Relaxed structures from a DFT study of a Ge dangling bond (backed by two Ge and one O) near the interface of HfO2 on Ge(001)

They can include metastable forms and reference structures, such as a clean host or a free molecule. Learned potentials proposed many of the starting structures, and made any amorphous part.

A periodic cell (Ge176H7Hf74O172, charge -1), relaxed in HSE06:
429
Lattice="11.3521 11.3521 0 -11.3521 11.3521 0 -0.0988 -0.4446 27.7928" pbc="T T T"
Ge -0.278 20.179 0.426
Ge 0.413 2.477 0.505
Ge -3.123 5.57 0.542
Ge -5.442 7.98 0.495
Ge 5.881 7.975 0.501
Ge 0.422 13.809 0.5
Ge -3.166 16.901 0.52
Ge 2.653 11.348 0.636
Ge -8.646 11.417 0.602
Ge -2.61 11.384 0.598
Ge 3.325 5.039 0.696
Ge 8.76 11.351 0.664
Ge -6.225 14.621 0.676
Ge 5.125 14.594 0.673
Ge 3.339 16.379 0.679
Ge -1.42 7.117 1.589
Ge -4.227 9.82 1.707
Ge 7.093 9.814 1.722
Ge -1.508 18.402 1.672
Ge 1.202 9.769 1.822
Ge -7.12 12.742 1.944
Ge 4.199 12.719 1.926
Ge 1.317 21.271 1.949
Ge 1.492 4.107 1.985
Ge 4.241 6.925 1.973
Ge -1.244 12.739 2.029
Ge 1.511 15.442 1.968
Ge -4.38 15.475 2.039
Ge 6.97 15.48 2.014
Ge 4.264 18.266 1.951
Ge -1.245 1.412 2.056
Ge -0.079 5.635 3.135
Ge -0.037 16.965 3.149
Ge -2.815 8.405 3.206
Ge 2.763 8.456 3.224
Ge -5.657 11.227 3.197
Ge 5.674 11.242 3.209
Ge -2.852 19.781 3.247
Ge 2.798 19.772 3.246
Ge -2.819 14.103 3.333
Ge 8.511 14.121 3.346
Ge 0.051 11.214 3.429
Ge -11.327 11.27 3.501
Ge -8.542 14.034 3.465
Ge 2.817 14.026 3.468
Ge -5.682 16.962 3.467
Ge 5.677 16.955 3.466
Ge 1.376 6.984 4.63
Ge -1.417 4.239 4.701
Ge -7.101 9.846 4.667
Ge -1.458 9.808 4.724
Ge 4.238 9.837 4.662
Ge -4.243 12.619 4.682
Ge 7.104 12.621 4.686
Ge -1.421 15.585 4.699
Ge 1.38 18.336 4.651
Ge -4.231 7.071 4.751
Ge 7.108 7.061 4.774
Ge -7.113 15.499 4.809
Ge 4.243 15.496 4.805
Ge -1.463 21.162 4.757
Ge 1.411 12.642 4.868
Ge -9.924 12.67 4.908
Ge 2.782 5.6 6.12
Ge -0.014 8.383 6.107
Ge -5.695 8.451 6.146
Ge -2.856 11.239 6.143
Ge -5.649 14.054 6.133
Ge 5.7 14.055 6.139
Ge 2.793 16.942 6.127
Ge -0.011 19.734 6.125
Ge -0.037 2.798 6.185
Ge -2.831 5.63 6.16
Ge 5.648 8.461 6.152
Ge -8.47 11.222 6.207
Ge 2.874 11.223 6.196
Ge 8.485 11.249 6.159
Ge -0.028 14.135 6.166
Ge -2.826 16.977 6.166
Ge -4.253 4.161 7.54
Ge -7.144 7.015 7.538
Ge 4.206 7.012 7.537
Ge 1.403 9.789 7.545
Ge -4.255 15.509 7.541
Ge -1.455 1.336 7.57
Ge 1.412 4.203 7.587
Ge -1.407 7.016 7.597
Ge -4.27 9.857 7.577
Ge 7.079 9.855 7.587
Ge -7.051 12.671 7.6
Ge -1.457 12.687 7.559
Ge 4.293 12.667 7.594
Ge 1.409 15.546 7.581
Ge -1.408 18.364 7.606
Ge 1.407 21.145 7.556
Ge -5.716 5.575 8.932
Ge 5.635 5.576 8.932
Ge -0.017 11.235 8.941
Ge -0.018 -0.117 8.95
Ge -2.843 2.778 8.998
Ge 2.85 2.763 8.975
Ge 0 5.597 9.02
Ge -8.554 8.392 9.006
Ge 2.795 8.394 9.001
Ge -2.825 8.463 8.998
Ge 8.526 8.464 9.005
Ge -5.657 11.251 9.028
Ge 5.689 11.254 9.028
Ge -2.84 14.127 8.995
Ge 2.849 14.113 8.973
Ge 0.004 16.943 9.02
Ge 1.407 1.311 10.324
Ge -4.285 7.007 10.311
Ge 7.065 7.005 10.315
Ge 1.405 12.661 10.32
Ge -1.382 4.156 10.425
Ge 4.236 4.199 10.43
Ge -7.126 9.823 10.38
Ge 4.225 9.82 10.378
Ge -4.237 12.697 10.413
Ge 7.113 12.698 10.413
Ge -1.383 15.507 10.425
Ge 4.234 15.551 10.428
Ge 1.371 7.02 10.474
Ge -1.399 9.869 10.467
Ge 9.953 9.867 10.475
Ge 1.37 18.371 10.476
Ge -2.822 5.665 11.725
Ge -2.82 17.017 11.727
Ge 0.036 2.666 11.816
Ge -5.719 8.369 11.751
Ge 5.631 8.369 11.753
Ge -8.557 11.262 11.754
Ge 2.795 11.26 11.751
Ge 0.036 14.017 11.813
Ge -5.678 14.098 11.808
Ge 5.672 14.098 11.806
Ge 2.749 5.565 11.881
Ge -2.773 11.361 11.873
Ge 8.577 11.363 11.875
Ge 2.75 16.916 11.88
Ge 0.002 8.455 11.962
Ge 0.003 19.806 11.968
Ge -4.08 4.086 13.094
Ge -4.302 9.899 13.06
Ge 7.048 9.899 13.062
Ge -4.078 15.438 13.095
Ge -7.153 6.975 13.237
Ge 4.198 6.975 13.24
Ge -7.194 12.715 13.163
Ge 4.157 12.713 13.159
Ge 1.327 4.129 13.3
Ge -1.459 6.995 13.332
Ge -9.887 9.924 13.338
Ge 1.465 9.921 13.334
Ge 1.328 15.48 13.297
Ge -1.459 18.348 13.338
Ge -1.32 1.338 13.412
Ge -1.319 12.689 13.41
Ge -5.441 5.636 14.295
Ge -5.438 16.99 14.295
Ge -5.847 11.165 14.423
Ge 5.501 11.163 14.424
Ge -0.548 5.083 14.521
Ge -3.16 8.356 14.538
Ge 8.19 8.36 14.544
Ge -0.546 16.433 14.52
Ge -2.267 3.293 14.571
Ge -8.173 8.735 14.626
Ge 3.175 8.732 14.631
Ge -2.264 14.643 14.571
Ge 2.611 2.529 14.691
O -4.568 7.206 14.692
O 6.78 7.211 14.693
Ge 2.612 13.879 14.685
Ge 0.254 0.078 14.917
Ge 0.257 11.427 14.91
O -6.98 10.004 15.212
O 4.365 10.006 15.214
O 1.468 1.331 15.519
O 1.471 12.68 15.514
H -5.03 11.821 15.552
H 6.317 11.819 15.553
H -0.103 5.337 15.949
H -0.1 16.683 15.949
O -5.482 5.186 16
O -5.477 16.541 16.001
O -7.846 14.187 16.133
O 3.508 14.184 16.128
O -8.752 8.441 16.224
O 2.592 8.44 16.229
O -3.358 8.802 16.241
O 7.987 8.81 16.246
O -2.723 3.023 16.254
O -0.461 10.764 16.333
O 10.888 10.77 16.343
O -2.717 14.378 16.256
O 3.003 5.618 16.374
O 3.006 16.968 16.364
O -2.888 5.93 16.678
O -2.887 17.29 16.673
Hf -4.775 7.105 16.848
Hf 6.574 7.11 16.848
O 0.024 7.883 17.006
O 0.034 19.238 17.001
O -6.385 8.074 17.165
O 4.964 8.081 17.161
O -7.04 11.893 17.341
O 4.316 11.892 17.342
Hf 1.82 6.887 17.431
Hf 1.828 18.241 17.423
Hf -3.887 4.171 17.466
O -9.277 10.64 17.518
O 2.074 10.64 17.525
O -3.269 11.845 17.509
O 8.086 11.838 17.521
O -5.597 14.372 17.509
O 5.756 14.368 17.509
Hf -3.89 15.527 17.46
Hf 3.956 4.378 17.568
Hf -7.332 9.807 17.55
Hf 4.017 9.811 17.551
Hf 3.961 15.731 17.559
Hf -8.945 12.646 17.732
Hf 2.409 12.649 17.724
O 0.246 5.621 17.919
O 0.252 16.975 17.912
Hf 0.243 9.685 18.041
Hf -5.154 12.447 17.968
Hf 6.202 12.448 17.976
Hf 0.25 21.037 18.044
O 2.181 3.316 18.123
O 2.188 14.669 18.118
Hf -1.532 6.69 18.177
Hf -3.189 9.81 18.154
Hf 8.164 9.807 18.171
O -5.257 10.286 18.172
O 6.09 10.286 18.194
Hf -1.526 18.039 18.167
O -5.529 5.616 18.349
O 5.818 5.622 18.35
O -3.779 7.708 18.522
O 7.563 7.715 18.526
Hf -1.636 12.889 18.545
O 0.472 1.202 18.586
Hf -1.635 1.529 18.565
O 0.476 12.558 18.576
O -1.513 19.952 18.747
O -1.513 8.603 18.764
O 2.779 5.658 18.906
O 1.846 8.308 18.898
O -1.508 10.88 18.889
O 9.84 10.875 18.924
O 2.785 17.011 18.897
O 1.862 19.662 18.887
O -0.92 3.466 18.981
O -3.054 5.25 18.967
O -3.337 14.069 18.961
O 8.012 14.062 18.967
O -0.918 14.826 18.967
O -3.057 16.609 18.96
Hf 0.882 4.257 19.301
Hf 0.885 15.61 19.293
O -7.405 9.872 19.563
O 3.934 9.868 19.566
O -8.487 12.471 19.762
O 2.865 12.472 19.756
Hf -4.595 6.44 19.925
O -5.62 12.317 19.861
O 5.726 12.319 19.867
O -7.122 15.109 19.876
O 4.233 15.112 19.873
Hf -4.598 17.796 19.924
O 0.626 10.218 20.039
O 0.655 21.572 20.031
O -3.633 10.175 20.121
O 7.708 10.18 20.142
O -1.131 6.132 20.179
O -1.132 17.487 20.172
Hf -2.307 4.039 20.474
O -5.412 8.159 20.514
O 5.945 8.165 20.529
Hf -2.306 15.394 20.459
O -1.313 1.39 20.637
Hf -5.628 10.238 20.582
Hf 5.707 10.241 20.577
O -1.31 12.741 20.612
Hf 0.98 0.845 20.673
Hf -8.939 9.106 20.742
Hf 0.979 12.2 20.659
O 1.23 2.869 20.837
Hf 2.403 9.1 20.75
O 1.227 14.221 20.83
Hf 3.387 5.431 20.859
Hf -6.936 13.436 20.907
Hf 4.412 13.443 20.906
Hf 3.387 16.79 20.851
O 1.231 5.437 21.018
Hf -1.835 10.439 20.998
Hf 9.499 10.447 21.03
O 1.231 16.791 21.008
O -3.528 5.449 21.332
O 3.331 7.355 21.346
O -3.525 16.803 21.325
O 3.332 18.71 21.342
O -6.002 5.786 21.473
O 5.351 5.788 21.47
O -0.912 3.934 21.928
Hf -0.377 6.75 21.94
O -1.829 8.605 21.9
O -0.914 15.285 21.915
Hf -0.381 18.1 21.936
O -1.832 19.958 21.914
O -7.186 9.559 22.029
O 4.165 9.556 22.035
O -9.34 10.842 22
O 2.009 10.843 21.996
O -3.305 14.393 22.042
O -3.304 3.044 22.056
O 0.881 8.334 22.131
O 0.882 19.68 22.118
O -5.94 11.684 22.218
O 5.418 11.675 22.233
O -0.442 11.248 22.347
Hf -6.203 7.772 22.403
Hf 5.149 7.766 22.411
O 10.917 11.23 22.355
O -3.003 11.525 22.352
O 8.352 11.531 22.395
O 3.033 4.394 22.542
O -8.143 13.107 22.486
O 3.204 13.105 22.479
O -6.023 14.512 22.499
O 5.336 14.495 22.504
O 3.033 15.74 22.525
Hf 1.01 3.902 22.633
Hf 1.007 15.255 22.625
O -4.617 9.247 22.705
O 6.743 9.223 22.748
Hf -1.693 13.24 22.749
Hf -1.696 1.888 22.771
Hf -4.601 4.519 22.769
Hf -4.595 15.868 22.758
Hf -7.712 11.233 23.304
Hf 3.635 11.237 23.303
O 0.34 2.075 23.409
O -1.814 6.464 23.362
O -4.592 6.729 23.366
O 6.751 6.7 23.375
Hf 0.594 9.899 23.447
O 0.332 13.44 23.414
O -1.819 17.806 23.361
Hf 0.606 21.23 23.445
O 0.646 5.736 23.525
O 0.644 17.087 23.516
Hf -2.981 8.223 23.634
Hf 8.377 8.209 23.657
Hf -4.565 11.183 23.74
Hf 6.777 11.159 23.766
Hf -7.498 14.562 23.984
Hf 3.852 14.571 23.974
O -6.747 7.506 24.334
O 4.599 7.509 24.341
O -8.91 9.858 24.296
O 2.427 9.879 24.313
O -1.83 3.414 24.436
O -1.037 9.097 24.418
O -1.834 14.773 24.428
O -1.016 20.42 24.435
O -6.353 10.442 24.618
O 4.992 10.447 24.63
O 9.346 12.343 24.642
O -2.121 12.364 24.596
O 1.869 3.7 24.674
O -3.979 4.598 24.713
O -4.688 12.999 24.738
O 1.874 15.06 24.662
O -3.994 15.909 24.721
O 4.861 4.74 24.796
O 6.769 12.965 24.783
O 4.886 16.098 24.756
O -3.398 9.903 24.871
O 7.987 9.904 24.895
O -8.255 12.756 24.92
O 3.112 12.768 24.914
Hf -2.006 5.399 25.069
O -11.039 11.203 25.133
O 0.272 11.244 25.109
Hf -1.997 16.739 25.071
Hf 1.125 1.727 25.247
Hf 1.136 13.09 25.249
Hf -5.266 6.323 25.291
Hf 6.066 6.314 25.295
Hf 1.448 5.739 25.457
O -3.231 7.031 25.455
Hf 1.448 17.086 25.45
O -3.241 18.364 25.459
Hf -7.676 8.872 25.57
Hf 3.663 8.881 25.583
Hf 9.736 10.629 25.596
Hf -1.66 10.666 25.563
Hf -3.15 13.808 25.628
O 2.186 7.528 25.712
Hf 8.3 13.766 25.683
O 2.187 18.878 25.692
O -0.362 17.104 26.146
O -0.363 5.753 26.154
O -0.176 2.45 26.672
O -6.117 7.817 26.66
O 5.231 7.818 26.661
O -0.125 13.838 26.671
O -2.734 4.135 26.947
O 2.557 4.958 26.948
O -2.737 15.499 26.936
O 2.575 16.315 26.933
H 0.305 19.371 26.911
O 8.525 11.929 27.004
O -2.903 12.014 26.972
H 5.484 13.768 27.045
H -5.864 13.783 27.05
O -7.976 9.956 27.24
O 3.396 9.956 27.252
O -1.543 9.832 27.497
O -4.627 6.081 27.624
O 9.864 9.76 27.588
O -9.784 12.237 27.602
O 1.567 12.21 27.609
O -4.649 17.429 27.622
Ge -0.296 8.255 27.687
